Relaxed surfaces of Mn3B (Cmcm)

Miller indices refer to the conventional cell with roughly a = 3.0 Å, b = 8.3 Å, c = 6.9 Å. A slab's termination, or an adsorbate's site, needn't be the most stable one. Unless it was free, the lattice is the bulk crystal's, which may come from another functional.

A (010) slab (12 B and 36 Mn atoms), relaxed in r2SCAN:
48
Lattice="5.9969 0 0 0 6.9042 0 0 0 25.6081" pbc="T T F"
Mn 2.948 5.178 7.144
Mn 5.947 5.178 7.144
Mn 1.576 0.41 7.655
Mn 4.575 0.41 7.655
Mn 1.576 3.042 7.655
Mn 4.575 3.042 7.655
B 0.084 1.726 8.568
B 3.082 1.726 8.568
B 1.424 5.178 8.769
B 4.423 5.178 8.769
Mn 2.953 3.852 9.546
Mn 5.951 3.852 9.546
Mn 2.953 6.505 9.546
Mn 5.951 6.505 9.546
Mn 1.511 1.726 10.155
Mn 4.509 1.726 10.155
Mn 1.516 5.178 11.294
Mn 4.514 5.178 11.294
Mn 0.083 0.405 11.893
Mn 3.081 0.405 11.893
Mn 0.083 3.047 11.893
Mn 3.081 3.047 11.893
B 1.6 1.726 12.693
B 4.598 1.726 12.693
B 2.935 5.178 12.915
B 5.933 5.178 12.915
Mn 1.453 3.857 13.715
Mn 4.452 3.857 13.715
Mn 1.453 6.499 13.715
Mn 4.452 6.499 13.715
Mn 0.02 1.726 14.314
Mn 3.018 1.726 14.314
Mn 0.025 5.178 15.453
Mn 3.024 5.178 15.453
Mn 1.582 0.399 16.062
Mn 4.58 0.399 16.062
Mn 1.582 3.053 16.062
Mn 4.58 3.053 16.062
B 0.112 1.726 16.839
B 3.11 1.726 16.839
B 1.452 5.178 17.04
B 4.451 5.178 17.04
Mn 2.958 3.862 17.953
Mn 5.956 3.862 17.953
Mn 2.958 6.494 17.953
Mn 5.956 6.494 17.953
Mn 1.586 1.726 18.464
Mn 4.584 1.726 18.464

A (130) slab (12 B and 36 Mn atoms), relaxed in r2SCAN:
48
Lattice="6.1169 0 0 0 6.9042 0 0 0 25.5489" pbc="T T F"
B 4.837 1.726 7.222
Mn 2.595 1.726 7.319
Mn 0.424 0.394 7.45
Mn 0.424 3.058 7.45
Mn 4.053 3.799 7.714
Mn 4.053 6.558 7.714
Mn 1.829 5.178 8.117
B 5.683 5.178 8.139
B 0.935 1.726 9.154
Mn 4.815 1.726 9.352
Mn 2.566 0.406 9.619
Mn 2.566 3.046 9.619
Mn 0.128 3.857 9.798
Mn 0.128 6.499 9.798
Mn 4.022 5.178 10.119
B 1.75 5.178 10.267
B 3.12 1.726 11.23
Mn 0.857 1.726 11.32
Mn 4.755 0.404 11.648
Mn 4.755 3.048 11.648
Mn 2.327 3.856 11.879
Mn 2.327 6.501 11.879
Mn 0.098 5.178 12.168
B 3.956 5.178 12.276
B 5.318 1.726 13.273
Mn 3.06 1.726 13.381
Mn 0.83 0.404 13.67
Mn 0.83 3.048 13.67
Mn 4.52 3.856 13.901
Mn 4.52 6.5 13.901
Mn 2.301 5.178 14.229
B 0.038 5.178 14.319
B 1.408 1.726 15.281
Mn 5.253 1.726 15.43
Mn 3.029 0.405 15.751
Mn 3.029 3.047 15.751
Mn 0.591 3.859 15.93
Mn 0.591 6.498 15.93
Mn 4.459 5.178 16.197
B 2.222 5.178 16.395
Mn 1.328 1.726 17.432
B 3.591 1.726 17.411
Mn 5.221 0.347 17.834
Mn 5.221 3.105 17.834
Mn 2.734 3.846 18.099
Mn 2.734 6.511 18.099
Mn 0.563 5.178 18.23
B 4.438 5.178 18.327

A (021) slab (12 B and 36 Mn atoms), relaxed in r2SCAN:
48
Lattice="5.9969 0 0 -1.5114 8.0601 0 0 0 23.8231" pbc="T T F"
Mn 1.357 6.318 7.093
Mn 4.355 6.318 7.093
Mn 1.59 1.929 7.225
Mn 4.588 1.929 7.225
B 0.062 0.468 7.596
B 3.06 0.468 7.596
Mn -0.018 4.101 7.928
Mn 2.98 4.101 7.928
Mn -0.024 7.693 8.772
Mn 2.975 7.693 8.772
Mn -0.039 1.791 9.34
Mn 2.959 1.791 9.34
B 1.421 3.317 9.346
B 4.42 3.317 9.346
Mn 1.567 5.656 9.527
Mn 4.566 5.656 9.527
Mn -0.052 4.03 10.706
Mn 2.947 4.03 10.706
B 0.085 6.367 10.906
B 3.083 6.367 10.906
Mn -1.427 7.922 10.918
Mn 1.571 7.922 10.918
Mn 1.525 1.999 11.519
Mn 4.524 1.999 11.519
Mn 1.498 5.537 12.304
Mn 4.496 5.537 12.304
B -0.06 1.169 12.917
B 2.938 1.169 12.917
Mn -0.06 7.674 12.906
Mn 2.939 7.674 12.906
Mn 0.076 3.506 13.117
Mn 3.075 3.506 13.117
Mn 1.455 1.88 14.296
Mn 4.454 1.88 14.296
B 1.601 4.219 14.477
B 4.6 4.219 14.477
Mn 0.064 5.745 14.484
Mn 3.062 5.745 14.484
Mn -1.463 7.903 15.051
Mn 1.535 7.903 15.051
Mn 0.043 3.435 15.896
Mn 3.041 3.435 15.896
B -0.037 7.068 16.227
B 2.961 7.068 16.227
Mn 1.433 5.607 16.598
Mn 4.432 5.607 16.598
Mn 1.666 1.218 16.73
Mn 4.665 1.218 16.73

A (001) slab (8 B and 24 Mn atoms), relaxed in r2SCAN with the first 10 atoms held:
32
Lattice="4.4251 0 0 2.0483 5.6363 0 0 0 26.7683" pbc="T T F"
Mn 1.632 1.076 11.912
Mn 2.657 3.894 11.912
Mn 3.817 1.743 12.724
Mn 4.841 4.561 12.724
B 2.547 0.591 14.044
Mn 1.566 2.627 14.044
B 3.571 3.41 14.044
Mn 2.59 5.445 14.044
Mn 3.817 1.743 15.364
Mn 4.841 4.561 15.364
Mn 1.603 2.617 7.149
Mn 2.627 5.435 7.149
B 2.602 0.605 7.349
B 3.626 3.423 7.349
Mn 3.837 1.761 8.433
Mn 4.862 4.579 8.433
Mn 1.633 1.07 9.294
Mn 2.657 3.888 9.294
Mn 3.885 0.195 10.583
B 2.9 2.223 10.583
Mn 4.909 3.013 10.583
B 3.924 5.041 10.583
Mn 1.626 1.07 16.175
Mn 2.65 3.888 16.175
Mn 3.883 0.184 17.517
B 2.913 2.221 17.475
Mn 4.907 3.002 17.517
B 3.937 5.039 17.475
Mn 1.655 1.048 18.816
Mn 2.679 3.867 18.816
Mn 3.878 1.709 19.73
Mn 4.903 4.527 19.73

A (112) slab (12 B and 36 Mn atoms, net moment 3.3 μB), relaxed in r2SCAN:
48
Lattice="4.4251 0 0 2.0483 8.9126 0 0 0 26.2255" pbc="T T F"
Mn 1.589 3.542 6.998
B 2.835 5.296 7.367
Mn 0.467 1.232 7.549
Mn 2.688 7.403 7.564
Mn 4.841 8.52 7.63
Mn 4.926 5.88 7.801
B 2.515 1.69 8.016
Mn 3.757 3.494 8.152
Mn 2.666 5.482 9.419
B 3.933 7.204 9.382
Mn 1.551 3.014 9.667
Mn 1.631 0.373 9.83
Mn 3.795 1.432 9.814
Mn 5.936 7.71 9.998
B 3.566 3.5 10.296
Mn 4.85 5.241 10.383
Mn 3.683 7.232 11.506
B 2.899 0.077 11.555
Mn 2.593 4.774 11.898
Mn 2.649 2.149 12
Mn 4.837 3.198 12.018
Mn 0.476 0.572 12.158
B 4.607 5.27 12.499
Mn 5.871 7.027 12.544
Mn 2.651 0.102 13.681
B 3.915 1.859 13.726
Mn 3.621 6.557 14.067
Mn 3.685 3.931 14.207
Mn 1.448 4.98 14.226
Mn 1.504 2.355 14.328
B 5.623 7.052 14.67
Mn 2.462 8.809 14.72
Mn 3.672 1.888 15.843
B 4.956 3.629 15.93
Mn 4.634 8.332 16.227
Mn 4.727 5.696 16.412
Mn 2.465 6.755 16.396
Mn 2.546 4.115 16.559
Mn 1.43 1.647 16.806
B 2.212 8.838 16.844
Mn 4.764 3.634 18.073
B 1.582 5.439 18.209
Mn 3.596 1.249 18.424
Mn 5.729 7.521 18.596
Mn 3.63 5.897 18.677
Mn 3.457 8.638 18.662
B 1.262 1.833 18.859
Mn 2.507 3.587 19.227

A (011) slab (16 B and 48 Mn atoms), relaxed in r2SCAN:
64
Lattice="5.9969 0 0 2.974 10.81 0 0 0 25.0482" pbc="T T F"
B 3.027 5.933 7.445
B 6.026 5.933 7.445
Mn 4.55 7.4 7.565
Mn 7.549 7.4 7.565
Mn 3.08 2.641 8.142
Mn 6.078 2.641 8.142
Mn 1.46 4.755 8.211
Mn 4.459 4.755 8.211
Mn 1.391 0.581 8.715
Mn 4.39 0.581 8.715
Mn 2.967 9.165 8.921
Mn 5.965 9.165 8.921
Mn 2.928 6.564 9.495
Mn 5.927 6.564 9.495
B 1.578 2.806 9.75
B 4.576 2.806 9.75
B 4.399 7.995 10
B 7.397 7.995 10
Mn 3.071 4.243 10.308
Mn 6.069 4.243 10.308
Mn 2.991 1.554 10.757
Mn 5.989 1.554 10.757
Mn 4.536 10.157 10.901
Mn 7.534 10.157 10.901
Mn 2.921 8.249 11.496
Mn 5.92 8.249 11.496
Mn 4.497 6.05 11.582
Mn 7.496 6.05 11.582
Mn 1.441 3.351 12.114
Mn 4.439 3.351 12.114
B 3.052 10.407 12.424
B 6.05 10.407 12.424
B 2.921 4.812 12.624
B 5.919 4.812 12.624
Mn 1.558 1.058 12.934
Mn 4.556 1.058 12.934
Mn 4.474 9.169 13.466
Mn 7.472 9.169 13.466
Mn 3.051 6.97 13.553
Mn 6.05 6.97 13.553
Mn 1.436 5.062 14.148
Mn 4.435 5.062 14.148
Mn 3.006 2.855 14.292
Mn 6.004 2.855 14.292
Mn 2.926 0.166 14.74
Mn 5.925 0.166 14.74
B 4.572 7.225 15.048
B 7.571 7.225 15.048
B 1.42 1.604 15.298
B 4.419 1.604 15.298
Mn 3.044 8.655 15.553
Mn 6.042 8.655 15.553
Mn 3.005 6.054 16.127
Mn 6.004 6.054 16.127
Mn 1.607 3.829 16.333
Mn 4.606 3.829 16.333
Mn 4.512 10.465 16.837
Mn 7.51 10.465 16.837
Mn 2.917 1.769 16.906
Mn 5.916 1.769 16.906
Mn 4.421 7.82 17.483
Mn 7.419 7.82 17.483
B 2.945 9.287 17.603
B 5.944 9.287 17.603

A (041) slab (24 B and 72 Mn atoms), relaxed in r2SCAN:
96
Lattice="5.9969 0 0 -1.5114 14.4211 0 0 0 25.7493" pbc="T T F"
Mn 1.556 6.598 7.081
Mn 4.554 6.598 7.081
Mn -0.03 2.918 7.709
Mn 2.968 2.918 7.709
Mn 1.504 0.542 7.815
Mn 4.502 0.542 7.815
B 1.477 4.408 7.842
B 4.475 4.408 7.842
Mn 1.57 9.202 7.782
Mn 4.569 9.202 7.782
Mn -0.053 11.476 7.943
Mn 2.946 11.476 7.943
B 0.068 7.643 8.296
B 3.066 7.643 8.296
Mn -0.011 5.404 8.692
Mn 2.987 5.404 8.692
Mn 1.591 13.271 9.142
Mn 4.59 13.271 9.142
B 1.418 10.957 9.503
B 4.416 10.957 9.503
Mn 0.098 1.387 9.822
Mn 3.096 1.387 9.822
Mn 1.511 7.24 9.845
Mn 4.51 7.24 9.845
Mn -0.058 9.452 9.834
Mn 2.941 9.452 9.834
Mn 1.505 3.614 9.97
Mn 4.503 3.614 9.97
B 0.096 14.303 10.287
B 3.095 14.303 10.287
Mn -0.044 11.978 10.654
Mn 2.955 11.978 10.654
Mn 0.082 5.47 11.139
Mn 3.081 5.47 11.139
B -0.06 3.123 11.497
B 2.939 3.123 11.497
Mn 1.508 13.851 11.849
Mn 4.506 13.851 11.849
Mn 1.459 1.631 11.852
Mn 4.457 1.631 11.852
Mn 0.083 7.995 11.885
Mn 3.081 7.995 11.885
Mn 1.518 10.199 11.915
Mn 4.517 10.199 11.915
B 1.596 6.503 12.279
B 4.595 6.503 12.279
Mn 1.461 4.161 12.642
Mn 4.459 4.161 12.642
Mn 0.075 12.073 13.108
Mn 3.074 12.073 13.108
B -0.061 9.731 13.47
B 2.938 9.731 13.47
Mn 0.018 6.035 13.835
Mn 3.016 6.035 13.835
Mn 1.588 0.182 13.897
Mn 4.587 0.182 13.897
Mn 0.028 2.383 13.9
Mn 3.027 2.383 13.9
Mn 1.453 8.239 13.864
Mn 4.452 8.239 13.864
B 1.595 13.111 14.252
B 4.594 13.111 14.252
Mn 1.454 10.765 14.61
Mn 4.452 10.765 14.61
Mn 1.58 4.256 15.095
Mn 4.578 4.256 15.095
B 1.439 1.931 15.463
B 4.438 1.931 15.463
Mn 0.031 12.621 15.78
Mn 3.029 12.621 15.78
Mn 2.949 0.426 15.927
Mn 5.948 0.426 15.927
Mn 1.594 6.782 15.915
Mn 4.592 6.782 15.915
Mn 0.025 8.994 15.904
Mn 3.023 8.994 15.904
B 0.118 5.277 16.246
B 3.117 5.277 16.246
Mn -0.055 2.964 16.608
Mn 2.943 2.964 16.608
Mn 1.547 10.831 17.057
Mn 4.546 10.831 17.057
B 1.468 8.591 17.453
B 4.467 8.591 17.453
Mn 1.589 4.758 17.806
Mn 4.587 4.758 17.806
Mn 1.543 1.271 17.934
Mn 4.542 1.271 17.934
B 0.059 11.826 17.907
B 3.058 11.826 17.907
Mn -0.034 7.032 17.967
Mn 2.964 7.032 17.967
Mn 1.566 13.316 18.04
Mn 4.564 13.316 18.04
Mn -0.02 9.636 18.668
Mn 2.979 9.636 18.668

A (023) slab (24 B and 72 Mn atoms), relaxed in r2SCAN:
96
Lattice="5.9969 0 0 1.4626 14.2599 0 0 0 25.4636" pbc="T T F"
B 1.484 9.905 7.428
B 4.483 9.905 7.428
Mn 2.918 13.756 7.408
Mn 5.917 13.756 7.408
Mn 1.502 2.18 7.468
Mn 4.501 2.18 7.468
Mn 1.567 6.54 7.505
Mn 4.565 6.54 7.505
Mn 2.886 4.415 7.709
Mn 5.885 4.415 7.709
Mn 3.001 11.295 7.81
Mn 5.999 11.295 7.81
Mn 2.937 8.608 7.968
Mn 5.936 8.608 7.968
B 2.937 0.799 8.323
B 5.936 0.799 8.323
B 3.063 6.42 9.114
B 6.061 6.42 9.114
Mn 1.469 12.877 9.455
Mn 4.467 12.877 9.455
Mn 3.063 2.788 9.612
Mn 6.061 2.788 9.612
Mn 1.412 10.178 9.565
Mn 4.41 10.178 9.565
Mn 1.451 0.789 9.822
Mn 4.449 0.789 9.822
Mn 1.484 4.996 9.877
Mn 4.483 4.996 9.877
Mn 1.555 7.739 9.916
Mn 4.554 7.739 9.916
B 2.889 11.524 10.292
B 5.887 11.524 10.292
B 1.576 2.735 11.16
B 4.574 2.735 11.16
Mn 2.925 6.521 11.503
Mn 5.923 6.521 11.503
Mn 2.986 9.272 11.509
Mn 5.985 9.272 11.509
Mn 3.021 13.426 11.635
Mn 6.019 13.426 11.635
Mn 1.409 11.447 11.83
Mn 4.408 11.447 11.83
Mn 3.054 4.087 11.914
Mn 6.052 4.087 11.914
Mn 2.991 1.331 11.959
Mn 5.99 1.331 11.959
B 1.411 7.852 12.287
B 4.41 7.852 12.287
B 1.538 13.39 13.177
B 4.537 13.39 13.177
Mn 1.432 2.895 13.55
Mn 4.43 2.895 13.55
Mn 1.494 5.651 13.504
Mn 4.493 5.651 13.504
Mn 1.54 9.795 13.634
Mn 4.539 9.795 13.634
Mn 2.927 7.815 13.829
Mn 5.926 7.815 13.829
Mn 1.561 0.461 13.96
Mn 4.559 0.461 13.96
Mn 2.962 11.97 13.954
Mn 5.96 11.97 13.954
B 2.91 4.247 14.304
B 5.908 4.247 14.304
B 3.059 9.718 15.172
B 6.058 9.718 15.172
Mn 1.395 13.503 15.548
Mn 4.393 13.503 15.548
Mn 3.001 1.986 15.586
Mn 6 1.986 15.586
Mn 3.035 6.193 15.642
Mn 6.033 6.193 15.642
Mn 1.423 4.194 15.851
Mn 4.421 4.194 15.851
Mn 1.538 11.063 15.898
Mn 4.536 11.063 15.898
Mn 1.481 8.364 16.008
Mn 4.48 8.364 16.008
B 1.422 0.562 16.35
B 4.421 0.562 16.35
B 1.548 6.183 17.14
B 4.547 6.183 17.14
Mn 3.011 12.633 17.495
Mn 6.009 12.633 17.495
Mn 2.947 9.947 17.653
Mn 5.946 9.947 17.653
Mn 1.599 2.566 17.755
Mn 4.598 2.566 17.755
Mn 2.919 0.442 17.959
Mn 5.917 0.442 17.959
Mn 2.983 4.802 17.996
Mn 5.982 4.802 17.996
B 1.465 11.336 18.036
B 4.464 11.336 18.036
Mn 3.03 7.486 18.056
Mn 6.028 7.486 18.056

A (131) slab (24 B and 72 Mn atoms), relaxed in r2SCAN:
96
Lattice="6.1169 0 0 1.7195 14.3978 0 0 0 25.5578" pbc="T T F"
Mn 1.996 3.689 7.073
Mn 5.914 10.887 7.073
Mn 5.71 4.849 7.761
Mn 1.822 6.313 7.847
Mn 4.312 7.088 7.802
Mn 3.512 12.048 7.761
Mn 5.74 13.512 7.847
Mn 2.113 14.287 7.802
B 4.845 1.272 7.954
B 2.646 8.471 7.954
Mn 2.579 1.175 8.065
B 3.458 4.95 8.051
Mn 6.497 8.374 8.065
B 7.376 12.149 8.051
Mn 0.391 2.365 8.594
Mn 4.309 9.564 8.594
Mn 4.044 3.073 8.884
Mn 1.846 10.272 8.884
B 0.926 0.654 9.816
Mn 1.826 4.296 9.755
B 4.844 7.853 9.816
Mn 5.744 11.495 9.755
B 5.651 4.226 9.867
Mn 4.073 5.655 9.88
Mn 6.48 6.463 9.866
B 3.453 11.425 9.867
Mn 1.874 12.854 9.88
Mn 4.281 13.662 9.866
Mn 4.795 0.63 9.987
Mn 2.597 7.828 9.987
Mn 2.571 1.805 10.61
Mn 6.489 9.003 10.61
Mn 6.255 2.517 11.038
Mn 4.057 9.716 11.038
Mn 4.019 3.677 11.683
Mn 1.82 10.876 11.683
B 3.114 0.07 11.792
B 1.759 3.672 11.816
Mn 6.235 5.041 11.799
Mn 2.547 5.887 11.815
B 0.915 7.269 11.792
B 5.677 10.87 11.816
Mn 4.036 12.24 11.799
Mn 6.465 13.086 11.815
Mn 0.86 0.051 11.896
Mn 4.778 7.25 11.896
Mn 4.754 1.219 12.564
Mn 2.555 8.418 12.564
Mn 2.322 1.938 12.994
Mn 6.24 9.137 12.994
Mn 6.215 3.106 13.662
Mn 2.33 4.469 13.742
B 3.118 6.685 13.741
Mn 4.017 10.305 13.662
Mn 6.248 11.668 13.742
B 7.036 13.884 13.741
B 3.962 3.087 13.766
Mn 4.759 5.315 13.759
B 1.763 10.286 13.766
Mn 2.56 12.514 13.759
Mn 0.858 6.679 13.875
Mn 4.776 13.878 13.875
Mn 0.82 0.641 14.52
Mn 4.738 7.84 14.52
Mn 4.505 1.353 14.948
Mn 2.306 8.552 14.948
Mn 2.28 2.528 15.57
Mn 6.198 9.727 15.57
B 6.149 2.504 15.742
Mn 4.514 3.893 15.692
Mn 0.804 4.702 15.677
B 5.342 6.13 15.691
B 3.951 9.702 15.742
Mn 2.315 11.092 15.692
Mn 4.722 11.9 15.677
B 3.144 13.329 15.691
Mn 3.051 6.06 15.803
Mn 6.969 13.259 15.803
Mn 3.031 0.085 16.674
Mn 6.949 7.283 16.674
Mn 0.568 0.792 16.964
Mn 4.486 7.991 16.964
Mn 4.497 1.983 17.492
B 1.419 5.406 17.507
Mn 2.298 9.181 17.492
B 5.337 12.605 17.507
B 2.231 1.886 17.604
B 6.149 9.085 17.604
Mn 3.055 4.043 17.711
Mn 6.973 11.242 17.711
Mn 0.565 3.268 17.756
Mn 5.283 5.507 17.797
Mn 4.483 10.467 17.756
Mn 3.084 12.706 17.797
Mn 2.881 6.668 18.485
Mn 6.799 13.867 18.485
